Relaxed structures: P63mc AlN(11-20) on R-3m NaN3(01-12)

3 cells of AlN(11-20) on 4 of NaN3(01-12), with [1-100] along [01-1-1]; the film is strained by +2.1% and −4.8% in the plane and +1.0% along its normal. The learned potential PET-MAD placed the film on the substrate, for up to three pairs of terminations. DFT then relaxed up to 6 Å on each side of the interface, with the rest of the substrate held and the rest of the film rigid, and the same atoms of each slab alone.

The interface (72 Al, 156 N and 28 Na atoms), relaxed in r2SCAN+rVV10:
256
Lattice="0 5.4821 0 -14.2058 0 0 0 0 50.4" pbc="T T F"
N -12.444 2.361 6.646
N -8.893 2.361 6.646
N -5.342 2.361 6.646
N -1.79 2.361 6.646
N -12.44 1.232 6.938
N -8.888 1.232 6.938
N -5.337 1.232 6.938
N -1.785 1.232 6.938
Na -10.665 3.949 6.981
Na -7.113 3.949 6.981
Na -3.562 3.949 6.981
Na -0.01 3.949 6.981
N -12.436 0.092 7.234
N -8.884 0.092 7.234
N -5.333 0.092 7.234
N -1.782 0.092 7.234
N -10.665 3.57 9.421
N -7.114 3.57 9.421
N -3.562 3.57 9.421
N -0.011 3.57 9.421
N -10.659 2.465 9.805
N -7.107 2.465 9.805
N -3.556 2.465 9.805
N -0.004 2.465 9.805
Na -12.434 5.209 9.756
Na -8.883 5.209 9.756
Na -5.331 5.209 9.756
Na -1.78 5.209 9.756
N -14.203 1.359 10.192
N -10.652 1.359 10.192
N -7.1 1.359 10.192
N -3.549 1.359 10.192
N -12.43 4.715 12.197
N -8.879 4.715 12.197
N -5.327 4.715 12.197
N -1.776 4.715 12.197
Na -10.654 0.881 12.638
Na -7.103 0.881 12.638
Na -3.551 0.881 12.638
Na 0 0.881 12.638
N -12.43 3.622 12.638
N -8.879 3.622 12.638
N -5.327 3.622 12.638
N -1.776 3.622 12.638
N -12.43 2.528 13.079
N -8.879 2.528 13.079
N -5.327 2.528 13.079
N -1.776 2.528 13.079
N -10.654 0.383 15.05
N -7.103 0.383 15.05
N -3.551 0.383 15.05
N 0 0.383 15.05
Na -12.43 2.031 15.491
Na -8.879 2.031 15.491
Na -5.327 2.031 15.491
Na -1.776 2.031 15.491
N -10.654 4.772 15.491
N -7.103 4.772 15.491
N -3.551 4.772 15.491
N 0 4.772 15.491
N -10.654 3.679 15.932
N -7.103 3.679 15.932
N -3.551 3.679 15.932
N 0 3.679 15.932
N -12.43 1.534 17.902
N -8.879 1.534 17.902
N -5.327 1.534 17.902
N -1.776 1.534 17.902
N -12.43 0.44 18.343
N -8.879 0.44 18.343
N -5.327 0.44 18.343
N -1.776 0.44 18.343
Na -10.654 3.181 18.343
Na -7.103 3.181 18.343
Na -3.552 3.181 18.343
Na 0 3.181 18.343
N -12.43 4.829 18.784
N -8.879 4.829 18.784
N -5.327 4.829 18.784
N -1.776 4.829 18.784
N -14.063 2.634 20.684
N -10.656 2.863 20.728
N -3.611 2.492 20.831
N -7.184 2.686 20.836
N -14.196 1.549 21.107
N -10.669 1.798 21.212
Na -1.751 4.161 21.156
Na -12.432 4.454 21.223
Na -8.913 4.488 21.209
N -3.564 1.424 21.312
N -7.114 1.625 21.332
Na -5.372 4.266 21.307
N -0.124 0.471 21.552
N -10.682 0.732 21.706
N -3.518 0.353 21.796
N -7.045 0.562 21.828
N -1.491 2.732 23.253
N -9.206 3.968 23.534
N -12.501 4.334 23.664
N -5.531 3.749 23.853
Na -0.27 0.76 24.028
N -8.936 3.003 24.124
N -1.507 3.556 24.068
Na -10.86 0.713 24.152
N -12.729 3.35 24.237
Na -3.702 5.4 24.205
Na -7.393 5.431 24.262
N -4.815 2.973 24.366
N -8.685 2.007 24.7
N -4.066 2.216 24.844
N -12.976 2.335 24.78
N -1.57 4.443 24.845
N -6.411 1.491 26.544
N -1.562 1.47 26.495
N -8.69 5.12 26.508
N -13.375 5.21 26.527
N -3.983 5.208 26.548
Al -8.224 1.44 26.6
Al -12.81 1.456 26.606
N -10.982 1.473 26.57
Al -3.368 1.466 26.604
Al -0.992 5.221 26.612
Al -10.446 5.274 26.858
Al -5.73 5.356 26.851
Al -1.054 2.397 28.017
Al -3.424 4.248 28.046
N -13.383 2.442 28.078
Al -10.552 2.413 28.11
N -8.684 2.427 28.114
Al -5.833 2.422 28.053
N -3.954 2.441 28.076
Al -8.182 4.23 28.074
N -6.322 4.227 28.149
N -1.556 4.218 28.076
Al -12.931 4.267 28.057
N -11.055 4.209 28.178
Al -3.434 1.508 29.647
N -1.558 1.504 29.638
Al -12.925 1.503 29.661
N -11.044 1.489 29.685
Al -8.172 1.494 29.672
N -6.295 1.496 29.662
N -13.408 5.162 29.666
Al -10.552 5.158 29.728
N -8.676 5.157 29.668
Al -5.797 5.159 29.711
N -3.923 5.16 29.655
Al -1.076 5.156 29.654
N -13.409 2.418 31.231
Al -10.547 2.414 31.239
N -8.67 2.418 31.233
Al -5.801 2.413 31.23
N -3.928 2.419 31.225
Al -1.078 2.412 31.218
Al -12.926 4.238 31.229
Al -8.178 4.235 31.233
N -6.303 4.229 31.246
Al -3.433 4.242 31.226
N -1.562 4.237 31.228
N -11.047 4.226 31.257
Al -12.912 1.498 32.798
N -11.037 1.495 32.798
Al -8.176 1.498 32.798
N -6.302 1.495 32.798
Al -3.441 1.498 32.798
N -1.566 1.495 32.798
N -13.405 5.16 32.798
Al -10.544 5.157 32.798
N -8.669 5.16 32.798
Al -5.809 5.157 32.798
N -3.934 5.16 32.798
Al -1.074 5.157 32.798
N -13.405 2.419 34.364
Al -10.544 2.416 34.364
N -8.669 2.419 34.364
Al -5.809 2.416 34.364
N -3.934 2.419 34.364
Al -1.074 2.416 34.364
Al -12.912 4.239 34.364
N -11.037 4.236 34.365
Al -8.176 4.239 34.364
N -6.302 4.236 34.365
Al -3.441 4.239 34.364
N -1.566 4.236 34.365
Al -12.912 1.498 35.931
N -11.037 1.495 35.931
Al -8.176 1.498 35.931
N -6.302 1.495 35.931
Al -3.441 1.498 35.931
N -1.566 1.495 35.931
N -13.405 5.16 35.931
Al -10.544 5.157 35.931
N -8.669 5.16 35.931
Al -5.809 5.157 35.931
N -3.934 5.16 35.931
Al -1.074 5.157 35.931
N -13.405 2.419 37.497
Al -10.544 2.416 37.497
N -8.669 2.419 37.497
Al -5.809 2.416 37.497
N -3.934 2.419 37.497
Al -1.074 2.416 37.497
Al -12.912 4.239 37.497
N -11.037 4.236 37.497
Al -8.176 4.239 37.497
N -6.302 4.236 37.497
Al -3.441 4.239 37.497
N -1.566 4.236 37.497
Al -12.913 1.497 39.058
N -11.038 1.494 39.059
Al -8.177 1.497 39.058
N -6.303 1.494 39.059
Al -3.442 1.497 39.058
N -1.567 1.494 39.059
N -13.406 5.162 39.058
Al -10.545 5.159 39.058
N -8.67 5.162 39.058
Al -5.81 5.159 39.058
N -3.935 5.162 39.058
Al -1.075 5.159 39.058
N -13.402 2.411 40.629
Al -10.546 2.422 40.607
N -8.667 2.411 40.629
Al -5.811 2.422 40.607
N -3.932 2.411 40.629
Al -1.076 2.422 40.607
Al -12.914 4.235 40.607
N -11.036 4.245 40.63
Al -8.179 4.235 40.607
N -6.3 4.245 40.63
Al -3.444 4.235 40.607
N -1.565 4.245 40.63
Al -12.919 1.488 42.229
N -11.046 1.499 42.19
Al -8.184 1.488 42.229
N -6.311 1.499 42.19
Al -3.449 1.488 42.229
N -1.575 1.499 42.19
N -13.415 5.159 42.19
Al -10.553 5.169 42.228
N -8.679 5.159 42.19
Al -5.818 5.169 42.228
N -3.944 5.159 42.19
Al -1.083 5.169 42.228
Al -10.464 2.571 43.574
Al -5.729 2.571 43.574
Al -0.993 2.571 43.574
Al -12.832 4.088 43.575
Al -8.096 4.088 43.575
Al -3.361 4.088 43.575
N -13.432 2.404 43.749
N -8.697 2.404 43.749
N -3.962 2.404 43.749
N -11.065 4.254 43.751
N -6.329 4.254 43.751
N -1.594 4.254 43.751

The strained slab of P63mc AlN(11-20) alone (72 Al and 72 N atoms), relaxed in r2SCAN+rVV10:
144
Lattice="0 5.4821 0 -14.2058 0 0 0 0 30.24" pbc="T T F"
N -11.069 1.507 6.511
N -6.334 1.507 6.511
N -1.599 1.507 6.511
N -13.437 5.14 6.511
N -8.702 5.14 6.511
N -3.966 5.14 6.511
Al -12.839 1.346 6.681
Al -8.104 1.346 6.681
Al -3.369 1.346 6.681
Al -10.472 5.301 6.681
Al -5.736 5.301 6.681
Al -1.001 5.301 6.681
Al -10.557 2.423 8.033
Al -5.821 2.422 8.033
Al -1.086 2.422 8.033
Al -12.924 4.224 8.033
Al -8.189 4.224 8.033
Al -3.454 4.224 8.033
N -13.42 2.414 8.075
N -8.685 2.414 8.075
N -3.95 2.414 8.075
N -11.053 4.233 8.075
N -6.317 4.233 8.075
N -1.582 4.233 8.075
N -11.041 1.499 9.636
N -6.306 1.499 9.636
N -1.571 1.499 9.636
N -13.409 5.148 9.637
N -8.674 5.148 9.637
N -3.939 5.148 9.636
Al -12.918 1.489 9.652
Al -8.183 1.489 9.652
Al -3.448 1.489 9.652
Al -10.551 5.157 9.652
Al -5.816 5.157 9.652
Al -1.08 5.157 9.652
N -13.412 2.415 11.208
Al -10.551 2.412 11.203
N -8.676 2.415 11.208
Al -5.816 2.412 11.203
N -3.941 2.415 11.208
Al -1.081 2.412 11.203
Al -12.919 4.234 11.203
N -11.044 4.231 11.208
Al -8.184 4.234 11.203
N -6.309 4.231 11.208
Al -3.448 4.234 11.203
N -1.574 4.231 11.208
Al -12.918 1.494 12.771
N -11.043 1.491 12.771
Al -8.183 1.494 12.771
N -6.308 1.491 12.771
Al -3.447 1.494 12.771
N -1.573 1.491 12.771
N -13.411 5.155 12.771
Al -10.551 5.152 12.771
N -8.676 5.155 12.771
Al -5.816 5.152 12.771
N -3.941 5.155 12.771
Al -1.08 5.152 12.771
N -13.411 2.414 14.337
Al -10.551 2.411 14.337
N -8.676 2.414 14.337
Al -5.816 2.411 14.337
N -3.941 2.414 14.337
Al -1.08 2.411 14.337
Al -12.918 4.235 14.337
N -11.043 4.232 14.337
Al -8.183 4.235 14.337
N -6.308 4.232 14.337
Al -3.447 4.235 14.337
N -1.573 4.232 14.337
Al -12.918 1.494 15.904
N -11.043 1.491 15.904
Al -8.183 1.494 15.904
N -6.308 1.491 15.904
Al -3.447 1.494 15.904
N -1.573 1.491 15.904
N -13.411 5.155 15.903
Al -10.551 5.152 15.903
N -8.676 5.155 15.903
Al -5.816 5.152 15.903
N -3.941 5.155 15.903
Al -1.08 5.152 15.903
N -13.411 2.414 17.47
Al -10.551 2.411 17.47
N -8.676 2.414 17.47
Al -5.816 2.411 17.47
N -3.941 2.414 17.47
Al -1.08 2.411 17.47
Al -12.918 4.235 17.47
N -11.043 4.232 17.47
Al -8.183 4.235 17.47
N -6.308 4.232 17.47
Al -3.447 4.235 17.47
N -1.573 4.232 17.47
Al -12.919 1.492 19.031
N -11.044 1.489 19.032
Al -8.184 1.492 19.031
N -6.309 1.489 19.032
Al -3.448 1.492 19.031
N -1.574 1.489 19.032
N -13.412 5.157 19.031
Al -10.552 5.154 19.031
N -8.677 5.157 19.031
Al -5.816 5.154 19.031
N -3.942 5.157 19.031
Al -1.081 5.154 19.031
N -13.409 2.406 20.601
Al -10.553 2.417 20.579
N -8.674 2.406 20.601
Al -5.817 2.417 20.579
N -3.938 2.406 20.601
Al -1.082 2.417 20.579
Al -12.921 4.23 20.58
N -11.042 4.241 20.602
Al -8.185 4.23 20.58
N -6.307 4.241 20.602
Al -3.45 4.23 20.58
N -1.571 4.241 20.602
Al -12.925 1.484 22.202
N -11.052 1.494 22.163
Al -8.19 1.484 22.202
N -6.317 1.494 22.163
Al -3.455 1.484 22.202
N -1.582 1.494 22.163
N -13.421 5.154 22.162
Al -10.559 5.165 22.201
N -8.686 5.154 22.162
Al -5.824 5.165 22.201
N -3.951 5.154 22.162
Al -1.089 5.165 22.201
Al -10.47 2.567 23.547
Al -5.735 2.567 23.547
Al -1 2.567 23.547
Al -12.838 4.083 23.548
Al -8.103 4.083 23.548
Al -3.367 4.083 23.548
N -13.439 2.4 23.722
N -8.703 2.4 23.722
N -3.968 2.4 23.722
N -11.071 4.25 23.724
N -6.336 4.25 23.724
N -1.601 4.25 23.724
